Relaxed structures from a DFT study of these cases:
- HfCl4 adsorbed on a full inhibitor layer of trimethoxy(propyl)silane (bound by Si(nPr)(OMe)3 + H* → SiC5H13O2* + CH4O; 2.3 per nm²) on hydroxylated monoclinic ZrO2(-111), with 4.5 bridging OH per nm²
- the reaction O-H* + HfCl4 → O-HfCl3* + HCl at a full inhibitor layer of trimethoxy(propyl)silane (bound by Si(nPr)(OMe)3 + H* → SiC5H13O2* + CH4O; 2.3 per nm²) on hydroxylated monoclinic ZrO2(-111), with 4.5 bridging OH per nm²
- the reaction [C5H13O2Si]* + HfCl4 → Cl* + [C5H13O2Si]HfCl3* at a full inhibitor layer of trimethoxy(propyl)silane (bound by Si(nPr)(OMe)3 + H* → SiC5H13O2* + CH4O; 2.3 per nm²) on hydroxylated monoclinic ZrO2(-111), with 4.5 bridging OH per nm²
- HfCl4 adsorbed on a full inhibitor layer of trimethoxy(propyl)silane (bound by Si(nPr)(OMe)3 + H* → SiC5H13O2* + CH4O; 2.3 per nm²), less one molecule per cell, on hydroxylated monoclinic ZrO2(-111), with 4.5 bridging OH per nm²
- the reaction [C5H13O2Si]* + HfCl4 → Cl* + [C5H13O2Si]HfCl3* at a full inhibitor layer of trimethoxy(propyl)silane (bound by Si(nPr)(OMe)3 + H* → SiC5H13O2* + CH4O; 2.3 per nm²), less one molecule per cell, on hydroxylated monoclinic ZrO2(-111), with 4.5 bridging OH per nm²
- the reaction O-H* + HfCl4 → O-HfCl3* + HCl at a full inhibitor layer of trimethoxy(propyl)silane (bound by Si(nPr)(OMe)3 + H* → SiC5H13O2* + CH4O; 2.3 per nm²), less one molecule per cell, on hydroxylated monoclinic ZrO2(-111), with 4.5 bridging OH per nm²

They can include metastable forms and reference structures, such as a clean host or a free molecule. Learned potentials proposed many of the starting structures, and made any amorphous part.

A slab (C10H36O82Si2Zr36), relaxed in r2SCAN+rVV10 with the first 45 atoms held:
166
Lattice="11.9703 0 0 -4.9808 11.1149 0 0 0 30" pbc="T T F"
H 0.136 2.003 6.001
H 6.455 5.707 6.001
H 0.808 9.414 6
H 7.439 2.711 6.131
H 1.79 6.416 6.131
H -3.862 10.115 6.135
O -0.314 2.757 6.399
O 6.005 6.461 6.4
O 0.357 10.167 6.4
O 7.946 3.331 6.665
O 2.297 7.037 6.664
O -3.355 10.739 6.665
O 10.665 0.424 7.316
O 5.014 4.129 7.315
O -0.636 7.834 7.316
O 4.149 0.677 7.63
O 8.146 0.699 7.563
Zr 9.684 2.355 7.648
O -1.501 4.382 7.631
O 2.496 4.404 7.561
Zr 4.033 6.059 7.648
O -3.155 8.109 7.562
O 4.819 8.087 7.63
Zr -1.617 9.764 7.648
Zr 3.741 2.632 8.046
Zr -1.91 6.337 8.046
Zr 4.411 10.042 8.046
Zr 6.226 0.108 8.101
Zr 0.575 3.813 8.1
Zr 6.894 7.518 8.101
O 1.751 2.014 8.175
O 8.07 5.719 8.178
O 2.42 9.424 8.178
Zr 0.501 0.4 8.405
Zr 6.821 4.106 8.405
Zr 1.17 7.811 8.405
O 5.89 2.14 8.743
O 0.24 5.845 8.743
O 6.559 9.55 8.743
O -0.659 2.231 9.026
O 5.661 5.936 9.027
O 0.01 9.641 9.027
O 8.57 3.07 9.241
O 2.919 6.775 9.241
O -2.731 10.48 9.241
O 3.783 2.992 9.984
O -1.857 6.697 9.999
O 4.468 10.425 9.98
O 6.671 0.186 10.303
O 1.023 3.893 10.324
O 7.356 7.577 10.326
O 0.25 0.318 10.541
O 6.569 4.026 10.54
O 0.913 7.724 10.543
Zr 5.555 2.028 10.837
Zr -0.103 5.744 10.869
Zr 6.221 9.444 10.862
O 4.923 7.876 11.049
O 4.247 0.465 11.087
O -1.4 4.167 11.079
Zr 0.402 9.738 11.149
Zr -0.269 2.327 11.163
Zr 6.046 6.035 11.17
Zr 2.972 7.261 11.249
Zr 8.618 3.547 11.278
Zr -2.683 10.939 11.271
O 9.747 1.744 11.418
O 4.073 5.441 11.374
O -1.561 9.129 11.41
Zr 8.45 0.162 11.571
Zr 2.772 3.874 11.574
Zr -2.86 7.549 11.6
O 1.79 1.848 11.901
O 8.108 5.554 11.933
O 2.47 9.294 11.867
O 7.294 1.989 12.062
O 1.645 5.703 12.115
O -4.003 9.386 12.079
O 4.563 2.988 12.408
O 5.241 10.374 12.43
O -1.079 6.612 12.483
O -0.235 2.753 13.215
O 6.059 6.416 13.202
O 0.421 10.115 13.173
O 3.313 7.343 13.385
O 8.925 3.599 13.506
O -2.367 11.017 13.503
O 8.156 0.068 13.674
O 2.429 3.75 13.671
O -3.169 7.462 13.701
Zr 1.521 1.743 14.045
Zr 2.188 9.179 14.007
Zr 7.795 5.467 14.075
Zr 7.664 2.041 14.328
Zr 2.119 5.8 14.314
O 0.922 7.604 14.329
Zr -3.684 9.423 14.337
O 0.25 0.148 14.432
O 5.69 1.469 14.438
Zr 4.537 3.278 14.358
O 6.579 3.868 14.54
Zr -1.068 6.996 14.485
O 6.325 8.856 14.54
Zr 5.218 10.662 14.457
Zr -0.58 11.036 14.715
Zr -1.237 3.638 14.767
O 0.171 5.236 14.844
O 4.148 5.225 14.8
Zr 4.937 7.243 14.783
O -1.546 9.056 15.023
O 9.771 1.661 15.053
O -2.344 5.439 15.09
O 3.945 9.144 15.113
O 3.294 1.775 15.151
O 0.493 2.633 15.699
O 1.226 10.148 15.675
O 6.741 6.445 15.759
O 2.992 6.84 16.043
H 7.277 7.161 16.148
H 1.767 10.845 16.095
O 7.696 1.492 16.305
O -3.559 8.917 16.336
H 2.55 7.62 16.4
H 0.925 2.933 16.5
O 10.183 0.054 16.685
O -1.009 7.549 16.742
Si 9.26 1.533 16.825
O 9.926 3.183 16.808
Si -1.994 8.992 16.84
O -1.285 10.59 16.778
H 0.459 6.258 17.341
H 6.582 9.812 17.36
H 4.746 1.085 17.493
H -1.78 5.103 17.455
C -0.082 7.119 17.735
H 4.878 9.382 17.684
C 5.604 10.201 17.657
C 3.999 0.37 17.848
C 9.764 4.174 17.827
H 8.704 4.343 18.027
H 0.635 7.918 17.951
H 3.101 0.912 18.151
H 3.197 10.499 18.529
H 7.808 7.867 18.64
H 5.674 10.65 18.647
H 6.962 0.617 18.695
C 8.945 1.426 18.699
H -1.701 3.866 18.744
H -2.78 6.814 18.727
H -0.592 6.837 18.659
C -2.296 8.932 18.717
H -0.57 10.941 18.697
H 8.508 2.37 19.038
H -2.808 9.859 19.006
C 7.948 0.315 19.06
C -3.187 7.752 19.123
H 9.866 1.313 19.286
H -1.375 8.913 19.313
C 7.883 0.032 20.556
C -3.37 7.626 20.63
H 2.158 10.381 20.795
H 7.941 6.794 20.891
H 3.869 10.799 20.929
H -3.803 8.539 21.046
H 7.625 0.937 21.112
H -2.41 7.463 21.13

A slab (C10Cl4H36HfO82Si2Zr36), relaxed in r2SCAN+rVV10 with the first 45 atoms held:
171
Lattice="11.9703 0 0 -4.9808 11.1149 0 0 0 27.5" pbc="T T F"
H 0.136 2.003 6.001
H 6.455 5.707 6.001
H 0.808 9.414 6
H 7.439 2.711 6.131
H 1.79 6.416 6.131
H -3.862 10.115 6.135
O -0.314 2.757 6.399
O 6.005 6.461 6.4
O 0.357 10.167 6.4
O 7.946 3.331 6.665
O 2.297 7.037 6.664
O -3.355 10.739 6.665
O 10.665 0.424 7.316
O 5.014 4.129 7.315
O -0.636 7.834 7.316
O 4.149 0.677 7.63
O 8.146 0.699 7.563
Zr 9.684 2.355 7.648
O -1.501 4.382 7.631
O 2.496 4.404 7.561
Zr 4.033 6.059 7.648
O -3.155 8.109 7.562
O 4.819 8.087 7.63
Zr -1.617 9.764 7.647
Zr 3.741 2.632 8.046
Zr -1.91 6.337 8.046
Zr 4.411 10.042 8.046
Zr 6.226 0.108 8.101
Zr 0.575 3.813 8.1
Zr 6.894 7.518 8.101
O 1.751 2.014 8.175
O 8.07 5.719 8.178
O 2.42 9.424 8.178
Zr 0.501 0.4 8.405
Zr 6.821 4.106 8.405
Zr 1.17 7.811 8.405
O 5.89 2.14 8.743
O 0.24 5.845 8.743
O 6.559 9.55 8.743
O -0.659 2.231 9.026
O 5.661 5.936 9.027
O 0.01 9.641 9.027
O 8.57 3.07 9.241
O 2.919 6.775 9.241
O -2.731 10.48 9.241
O 3.785 2.995 9.993
O -1.862 6.693 9.987
O 4.459 10.398 9.986
O 6.673 0.168 10.317
O 1.024 3.881 10.319
O 7.338 7.581 10.312
O 0.258 0.326 10.543
O 6.566 4.021 10.535
O 0.92 7.723 10.542
Zr 5.546 2.032 10.856
Zr -0.102 5.74 10.869
Zr 6.213 9.445 10.86
O 4.255 0.468 11.096
O -1.398 4.173 11.103
Zr 6.055 6.026 11.14
O 4.92 7.874 11.12
Zr -0.263 2.33 11.164
Zr 0.405 9.728 11.158
Zr 8.619 3.539 11.263
Zr 2.963 7.227 11.278
Zr -2.678 10.956 11.265
O 9.737 1.74 11.389
O 4.083 5.435 11.374
O -1.569 9.149 11.379
Zr 8.448 0.155 11.576
Zr 2.789 3.868 11.595
Zr -2.852 7.562 11.573
O 1.806 1.873 11.921
O 8.11 5.556 11.899
O 2.476 9.245 11.915
O 7.294 1.986 12.057
O 1.636 5.679 12.09
O -4.002 9.39 12.061
O 4.582 2.995 12.45
O -1.071 6.703 12.446
O 5.261 10.413 12.43
O -0.246 2.689 13.203
O 6.042 6.363 13.185
O 0.402 10.069 13.187
O 8.911 3.595 13.483
O 3.258 7.229 13.521
O -2.377 11.017 13.473
O 8.127 0.053 13.66
O 2.532 3.799 13.731
O -3.19 7.441 13.666
Zr 7.819 5.444 14.043
Zr 2.152 9.147 14.048
Zr 1.498 1.735 14.06
Zr 7.645 2.021 14.304
Zr -3.633 9.437 14.284
O 5.661 1.463 14.421
Zr 4.562 3.239 14.449
Zr 1.975 5.726 14.4
O 0.268 0.144 14.479
O 6.566 3.863 14.496
O 0.015 5.186 14.469
Zr -1.128 6.987 14.468
O 0.914 7.571 14.524
O 6.353 8.887 14.451
Zr 5.206 10.698 14.452
Zr -1.287 3.608 14.743
Zr 5.086 7.341 14.685
Zr -0.605 10.995 14.745
O -1.57 9.049 14.947
O 9.728 1.643 14.987
O 3.956 9.139 15.04
O 3.278 1.715 15.132
O -2.38 5.43 15.115
O 4.165 5.367 15.216
O 0.479 2.716 15.648
O 6.832 6.455 15.676
O 1.219 10.188 15.675
H 7.365 7.142 16.12
H 1.765 10.891 16.083
O 7.681 1.436 16.273
O -3.609 8.872 16.267
O 1.924 5.417 16.455
H 0.719 2.751 16.583
O 10.221 0.114 16.689
Si 9.219 1.52 16.848
O 9.876 3.147 16.792
O -1.153 7.529 16.763
O -1.319 10.477 16.813
Si -2.108 8.943 16.905
Hf 3.63 5.346 17.215
Cl 4.933 3.303 17.274
H 6.602 9.808 17.268
H -1.89 5.066 17.478
H 0.187 6.154 17.492
Cl 4.52 7.561 17.459
H 4.972 0.72 17.616
C 6.018 10.608 17.722
C 9.655 4.128 17.823
C -0.29 7.074 17.82
C 4.101 0.148 17.932
H 8.584 4.269 17.976
H 0.491 7.818 18.003
H 11.688 0.222 18.151
H 3.311 0.834 18.239
H 7.577 7.83 18.46
H 5.38 10.205 18.508
H 3.344 10.378 18.479
H 6.989 0.37 18.592
C 8.882 1.369 18.702
H 10.135 3.812 18.748
H -0.857 6.9 18.733
C -2.546 8.908 18.744
H -3.043 6.796 18.847
H -0.593 10.617 18.759
Cl 0.925 2.553 18.897
C 7.979 0.162 19.004
H -3.05 9.858 18.966
H 8.361 2.263 19.055
C 8.467 7.761 19.093
H 1.709 3.58 19.198
H 9.802 1.311 19.297
H -1.686 8.876 19.421
Cl 2.965 5.139 19.567
C 2.881 10.977 20.493
C 8.046 7.76 20.558
H 2.208 10.138 20.687
H 7.354 6.945 20.779
H 7.549 8.699 20.815
H 3.856 10.727 20.921
H 7.481 0.732 21.034
H -3.059 7.657 21.217

A slab (C10Cl3H35HfO82Si2Zr36), relaxed in r2SCAN+rVV10 with the first 45 atoms held:
169
Lattice="11.9703 0 0 -4.9808 11.1149 0 0 0 27.5" pbc="T T F"
H 0.136 2.003 6.001
H 6.455 5.707 6.001
H 0.808 9.414 6
H 7.439 2.711 6.131
H 1.79 6.416 6.131
H -3.862 10.115 6.135
O -0.314 2.757 6.399
O 6.005 6.461 6.4
O 0.357 10.167 6.4
O 7.946 3.331 6.665
O 2.297 7.037 6.664
O -3.355 10.739 6.665
O 10.665 0.424 7.316
O 5.014 4.129 7.315
O -0.636 7.834 7.316
O 4.149 0.677 7.63
O 8.146 0.699 7.563
Zr 9.684 2.355 7.648
O -1.501 4.382 7.631
O 2.496 4.404 7.561
Zr 4.033 6.059 7.648
O -3.155 8.109 7.562
O 4.819 8.087 7.63
Zr -1.617 9.764 7.647
Zr 3.741 2.632 8.046
Zr -1.91 6.337 8.046
Zr 4.411 10.042 8.046
Zr 6.226 0.108 8.101
Zr 0.575 3.813 8.1
Zr 6.894 7.518 8.101
O 1.751 2.014 8.175
O 8.07 5.719 8.178
O 2.42 9.424 8.178
Zr 0.501 0.4 8.405
Zr 6.821 4.106 8.405
Zr 1.17 7.811 8.405
O 5.89 2.14 8.743
O 0.24 5.845 8.743
O 6.559 9.55 8.743
O -0.659 2.231 9.026
O 5.661 5.936 9.027
O 0.01 9.641 9.027
O 8.57 3.07 9.241
O 2.919 6.775 9.241
O -2.731 10.48 9.241
O 3.785 2.991 9.991
O -1.863 6.69 9.99
O 4.459 10.395 9.987
O 6.672 0.167 10.317
O 1.024 3.882 10.319
O 7.339 7.583 10.314
O 0.258 0.324 10.542
O 6.566 4.022 10.535
O 0.92 7.722 10.541
Zr 5.549 2.03 10.855
Zr -0.104 5.741 10.869
Zr 6.214 9.446 10.862
O 4.256 0.467 11.104
O -1.397 4.173 11.106
Zr 6.055 6.027 11.144
O 4.919 7.875 11.113
Zr -0.264 2.326 11.161
Zr 0.404 9.728 11.158
Zr 8.618 3.54 11.264
Zr 2.965 7.231 11.276
Zr -2.679 10.955 11.268
O 9.734 1.738 11.381
O 4.081 5.435 11.375
O -1.571 9.15 11.375
Zr 8.45 0.153 11.577
Zr 2.789 3.862 11.586
Zr -2.853 7.564 11.577
O 1.805 1.869 11.921
O 8.109 5.559 11.903
O 2.473 9.246 11.916
O 7.296 1.984 12.055
O 1.636 5.678 12.096
O -4.003 9.391 12.067
O 4.582 2.999 12.441
O -1.064 6.712 12.448
O 5.263 10.415 12.433
O -0.262 2.663 13.197
O 6.04 6.373 13.188
O 0.393 10.051 13.192
O 8.912 3.596 13.48
O 3.258 7.236 13.511
O -2.382 11.014 13.482
O 8.125 0.051 13.66
O 2.521 3.784 13.714
O -3.185 7.446 13.67
Zr 7.817 5.45 14.047
Zr 1.488 1.74 14.066
Zr 2.149 9.144 14.052
Zr 7.645 2.022 14.299
Zr -3.64 9.438 14.297
O 5.661 1.464 14.406
Zr 4.562 3.246 14.438
Zr 1.986 5.716 14.37
O 0.264 0.156 14.51
O 6.566 3.866 14.475
O 0.015 5.175 14.455
Zr -1.122 6.98 14.472
O 6.349 8.888 14.462
Zr 5.203 10.694 14.458
O 0.93 7.553 14.564
Zr -1.288 3.602 14.738
Zr 5.075 7.332 14.701
Zr -0.607 11.002 14.743
O 9.733 1.645 14.986
O -1.57 9.049 14.963
O 3.952 9.136 15.041
O 3.283 1.729 15.128
O -2.376 5.432 15.114
O 4.137 5.37 15.2
O 0.503 2.746 15.691
O 6.823 6.457 15.684
O 1.214 10.192 15.675
H 7.36 7.143 16.126
H 1.76 10.895 16.084
H 1.007 3.434 16.162
O 7.678 1.429 16.263
O -3.605 8.847 16.273
O 1.895 5.147 16.399
O 10.197 0.106 16.694
Si 9.212 1.522 16.847
O 9.864 3.145 16.779
O -1.124 7.525 16.756
O -1.338 10.495 16.804
Si -2.091 8.938 16.889
Cl 5.051 3.328 17.232
Hf 3.58 5.246 17.239
H 6.591 9.814 17.28
H 0.314 6.229 17.444
Cl 4.387 7.509 17.448
H -1.698 5.019 17.493
H 4.885 0.785 17.631
C 6.023 10.631 17.723
C -0.176 7.144 17.767
C 3.999 0.218 17.912
C 9.817 4.099 17.851
H 0.582 7.926 17.876
H 11.707 0.26 18.105
H 3.187 0.912 18.131
H 8.781 4.309 18.12
H 7.664 7.723 18.48
H 5.406 10.254 18.538
H 3.33 10.397 18.489
H 6.972 0.389 18.578
C 8.866 1.386 18.7
H -1.607 3.723 18.716
H -0.676 6.978 18.722
C -2.505 8.883 18.734
H -2.897 6.752 18.821
H -0.751 10.73 18.787
C 7.958 0.184 19.004
H 8.347 2.287 19.043
H -3.051 9.806 18.972
C -3.399 7.689 19.091
H 9.779 1.326 19.304
H -1.633 8.885 19.398
Cl 2.883 4.985 19.506
C 2.843 11.01 20.493
C 8.188 7.649 20.566
H 2.168 10.172 20.684
H 7.545 6.795 20.792
H 7.649 8.556 20.848
H 3.812 10.761 20.933
H 7.437 0.768 21.025
H -2.896 7.582 21.201

A slab (C10H36O82Si2Zr36), relaxed in r2SCAN+rVV10 with the first 45 atoms held:
166
Lattice="11.9703 0 0 -4.9808 11.1149 0 0 0 30" pbc="T T F"
H 0.136 2.003 6.001
H 6.455 5.707 6.001
H 0.808 9.414 6
H 7.439 2.711 6.131
H 1.79 6.416 6.131
H -3.862 10.115 6.135
O -0.314 2.757 6.399
O 6.005 6.461 6.4
O 0.357 10.167 6.4
O 7.946 3.331 6.665
O 2.297 7.037 6.664
O -3.355 10.739 6.665
O 10.665 0.424 7.316
O 5.014 4.129 7.315
O -0.636 7.834 7.316
O 4.149 0.677 7.63
O 8.146 0.699 7.563
Zr 9.684 2.355 7.648
O -1.501 4.382 7.631
O 2.496 4.404 7.561
Zr 4.033 6.059 7.648
O -3.155 8.109 7.562
O 4.819 8.087 7.63
Zr -1.617 9.764 7.648
Zr 3.741 2.632 8.046
Zr -1.91 6.337 8.046
Zr 4.411 10.042 8.046
Zr 6.226 0.108 8.101
Zr 0.575 3.813 8.1
Zr 6.894 7.518 8.101
O 1.751 2.014 8.175
O 8.07 5.719 8.178
O 2.42 9.424 8.178
Zr 0.501 0.4 8.405
Zr 6.821 4.106 8.405
Zr 1.17 7.811 8.405
O 5.89 2.14 8.743
O 0.24 5.845 8.743
O 6.559 9.55 8.743
O -0.659 2.231 9.026
O 5.661 5.936 9.027
O 0.01 9.641 9.027
O 8.57 3.07 9.241
O 2.919 6.775 9.241
O -2.731 10.48 9.241
O 3.79 2.986 9.986
O -1.865 6.694 9.992
O 4.454 10.4 9.991
O 6.672 0.171 10.319
O 1.015 3.879 10.309
O 7.346 7.581 10.317
O 0.251 0.318 10.541
O 6.573 4.017 10.536
O 0.919 7.733 10.538
Zr 5.556 2.026 10.85
Zr -0.107 5.745 10.869
Zr 6.211 9.444 10.866
O 4.256 0.473 11.118
O -1.397 4.17 11.119
Zr 6.062 6.022 11.125
O 4.923 7.874 11.101
Zr -0.266 2.32 11.161
Zr 0.404 9.733 11.166
Zr 8.622 3.529 11.274
Zr 2.96 7.243 11.271
Zr -2.684 10.955 11.268
O 9.732 1.731 11.388
O 4.085 5.443 11.374
O -1.571 9.153 11.386
Zr 8.449 0.143 11.598
Zr 2.773 3.878 11.558
Zr -2.85 7.563 11.591
O 1.797 1.864 11.906
O 8.127 5.546 11.917
O 2.464 9.264 11.924
O 7.293 1.972 12.079
O 1.637 5.689 12.065
O -4.001 9.395 12.073
O 4.59 3.028 12.424
O 5.247 10.395 12.444
O -1.056 6.717 12.454
O -0.275 2.647 13.2
O 6.084 6.382 13.154
O 0.395 10.058 13.207
O 8.906 3.583 13.511
O 3.245 7.276 13.462
O -2.385 11.033 13.501
O 8.141 0.029 13.713
O 2.47 3.771 13.652
O -3.171 7.45 13.688
Zr 1.483 1.756 14.065
Zr 7.835 5.446 14.068
Zr 2.153 9.14 14.075
Zr 7.64 2.024 14.341
Zr -3.66 9.443 14.307
O 5.664 1.499 14.434
Zr 4.533 3.331 14.378
Zr 2.033 5.708 14.381
O 6.339 8.865 14.441
O 0.249 0.151 14.521
O 0.024 5.179 14.469
Zr -1.098 6.977 14.484
Zr 5.2 10.636 14.487
O 6.569 3.884 14.553
Zr 5.051 7.238 14.634
O 0.943 7.556 14.575
Zr -0.606 11.051 14.732
Zr -1.261 3.603 14.751
O 9.755 1.622 15.048
O 4.123 5.357 15.016
O -1.563 9.074 15.009
O 3.299 1.812 15.124
O -2.37 5.438 15.13
O 3.948 9.037 15.152
O 0.533 2.765 15.686
O 6.775 6.476 15.711
O 1.186 10.194 15.696
H 1.06 3.497 16.093
H 7.323 7.199 16.081
H 1.723 10.891 16.122
O 7.687 1.476 16.313
O 1.847 5.06 16.343
O -3.615 8.841 16.281
O 10.149 0.021 16.695
Si 9.252 1.519 16.836
O 9.925 3.151 16.787
H 2.699 5.008 16.786
O -1.083 7.557 16.756
Si -2.073 8.981 16.833
O -1.457 10.631 16.762
H 0.509 6.417 17.386
H 6.59 9.823 17.372
H 3.924 1.387 17.507
H -1.427 4.973 17.489
C -0.026 7.313 17.697
H 0.672 8.157 17.693
H 4.903 9.359 17.724
C 5.609 10.192 17.676
C 3.339 0.512 17.781
H 2.286 0.798 17.832
C 10.009 4.098 17.856
H 9.009 4.41 18.163
H 6.253 1.074 18.28
H 3.15 10.547 18.418
H 7.91 7.532 18.522
H 3.678 0.135 18.742
C 8.971 1.435 18.71
H -1.424 3.669 18.702
H -0.433 7.177 18.7
C -2.425 8.922 18.699
H 5.678 10.659 18.656
H -2.537 6.763 18.88
H -3.083 9.768 18.935
H 8.485 2.365 19.021
C 8.059 0.261 19.131
C -3.149 7.639 19.12
C 6.594 0.663 19.232
H 9.915 1.41 19.266
H -1.534 9.063 19.324
H 0.985 10.919 19.483
H 6.446 1.427 20.001
H 3.406 10.968 20.093
C 8.465 7.615 20.602
H 7.94 6.698 20.88
H 7.822 8.461 20.859
H -2.607 7.689 21.221

A slab (C10Cl4H36HfO82Si2Zr36), relaxed in r2SCAN+rVV10 with the first 45 atoms held:
171
Lattice="11.9703 0 0 -4.9808 11.1149 0 0 0 27.5" pbc="T T F"
H 0.136 2.003 6.001
H 6.455 5.707 6.001
H 0.808 9.414 6
H 7.439 2.711 6.131
H 1.79 6.416 6.131
H -3.862 10.115 6.135
O -0.314 2.757 6.399
O 6.005 6.461 6.4
O 0.357 10.167 6.4
O 7.946 3.331 6.665
O 2.297 7.037 6.664
O -3.355 10.739 6.665
O 10.665 0.424 7.316
O 5.014 4.129 7.315
O -0.636 7.834 7.316
O 4.149 0.677 7.63
O 8.146 0.699 7.563
Zr 9.684 2.355 7.648
O -1.501 4.382 7.631
O 2.496 4.404 7.561
Zr 4.033 6.059 7.648
O -3.155 8.109 7.562
O 4.819 8.087 7.63
Zr -1.617 9.764 7.647
Zr 3.741 2.632 8.046
Zr -1.91 6.337 8.046
Zr 4.411 10.042 8.046
Zr 6.226 0.108 8.101
Zr 0.575 3.813 8.1
Zr 6.894 7.518 8.101
O 1.751 2.014 8.175
O 8.07 5.719 8.178
O 2.42 9.424 8.178
Zr 0.501 0.4 8.405
Zr 6.821 4.106 8.405
Zr 1.17 7.811 8.405
O 5.89 2.14 8.743
O 0.24 5.845 8.743
O 6.559 9.55 8.743
O -0.659 2.231 9.026
O 5.661 5.936 9.027
O 0.01 9.641 9.027
O 8.57 3.07 9.241
O 2.919 6.775 9.241
O -2.731 10.48 9.241
O 3.785 2.949 9.981
O -1.87 6.677 10.009
O 4.453 10.401 9.979
O 6.66 0.165 10.316
O 1.012 3.871 10.305
O 7.351 7.585 10.334
O 0.249 0.306 10.538
O 6.579 4.03 10.541
O 0.923 7.735 10.538
Zr 5.572 2.011 10.851
Zr -0.123 5.748 10.869
Zr 6.219 9.447 10.86
O -1.4 4.181 11.133
Zr 6.054 6.034 11.144
O 4.918 7.876 11.092
O 4.272 0.455 11.19
Zr -0.271 2.31 11.152
Zr 2.965 7.265 11.247
Zr 0.389 9.727 11.207
Zr 8.614 3.528 11.278
O -1.586 9.139 11.322
Zr -2.681 10.927 11.29
O 9.735 1.736 11.365
O 4.068 5.447 11.356
Zr 2.779 3.859 11.516
Zr 8.443 0.159 11.576
Zr -2.838 7.576 11.622
O 1.792 1.818 11.911
O 8.134 5.565 11.948
O 2.454 9.294 11.911
O 1.642 5.684 12.048
O 7.298 1.974 12.064
O -4.009 9.395 12.109
O 4.592 3.046 12.376
O 5.231 10.386 12.404
O -0.98 6.779 12.492
O -0.285 2.67 13.173
O 6.053 6.364 13.178
O 0.29 9.814 13.3
O 3.162 7.281 13.439
O 8.879 3.541 13.491
O 2.414 3.708 13.587
O -2.359 10.94 13.569
O 8.14 0.043 13.686
O -3.064 7.551 13.719
Zr 1.462 1.724 14.037
Zr 7.77 5.431 14.053
Zr 2.146 9.17 14.057
Zr 2.081 5.646 14.204
O 5.667 1.438 14.31
Zr 4.534 3.28 14.326
O 0.202 0.141 14.412
Zr 7.636 1.996 14.442
O 0.038 5.196 14.387
O 6.332 8.837 14.435
Zr -3.718 9.454 14.371
Zr 5.181 10.612 14.438
Zr -1.062 6.965 14.542
O 6.569 3.834 14.585
Zr -1.316 3.639 14.684
Zr 4.997 7.225 14.747
O 4.084 5.261 14.8
O 3.258 1.851 15.046
O -2.363 5.495 15.019
O 3.947 9.046 15.047
Zr -0.596 11.108 14.962
O 9.906 1.578 15.054
O 1.16 7.46 15.102
O -1.377 8.987 15.478
O 1.253 10.204 15.611
O 0.401 2.784 15.681
O 6.769 6.44 15.661
H 0.933 3.478 16.115
H 7.331 7.156 16.072
H 1.761 10.792 16.211
O 7.774 1.155 16.314
O 1.872 5.102 16.314
O -3.706 8.439 16.312
O 9.12 3.279 16.367
O -2.718 10.757 16.359
O 5.145 10.97 16.617
Si 9.34 1.453 16.715
H 2.71 4.828 16.711
H 7.945 4.929 16.806
Si -2.363 9.16 16.819
O -0.615 6.704 16.859
H 0.54 0.61 16.969
C 8.204 3.965 17.228
Hf 1.367 6.995 17.211
Cl 3.979 6.979 17.224
H 5.943 9.189 17.243
C 1.574 0.51 17.289
Cl 4.769 0.875 17.336
H 2.081 1.47 17.285
H 7.297 3.367 17.332
H -2.534 6.254 17.448
H -1.369 4.916 17.583
C 5.302 9.981 17.633
C -1.512 5.991 17.713
H 4.337 9.563 17.915
H 8.634 4.115 18.218
H 1.625 0.092 18.295
Cl 1.548 9.033 18.404
C 9.873 1.742 18.505
H 5.789 10.415 18.507
H 10.888 1.339 18.594
C -1.924 9.035 18.603
H 9.982 2.806 18.724
H -1.323 6.236 18.757
H -1.077 8.369 18.756
H 7.02 1.732 18.906
H -1.548 10.018 18.906
H 8.47 7.641 19.136
Cl 1.284 5.699 19.219
H 8.789 0.053 19.367
H -3.935 9.307 19.391
C -3.104 8.599 19.486
C 8.983 1.103 19.595
C 7.643 1.797 19.799
H 7.774 2.85 20.06
H 9.541 1.109 20.538
H 7.092 1.322 20.613
C -2.688 8.485 20.947
H -1.886 7.752 21.064
H -2.312 9.44 21.321
H -3.524 8.179 21.576
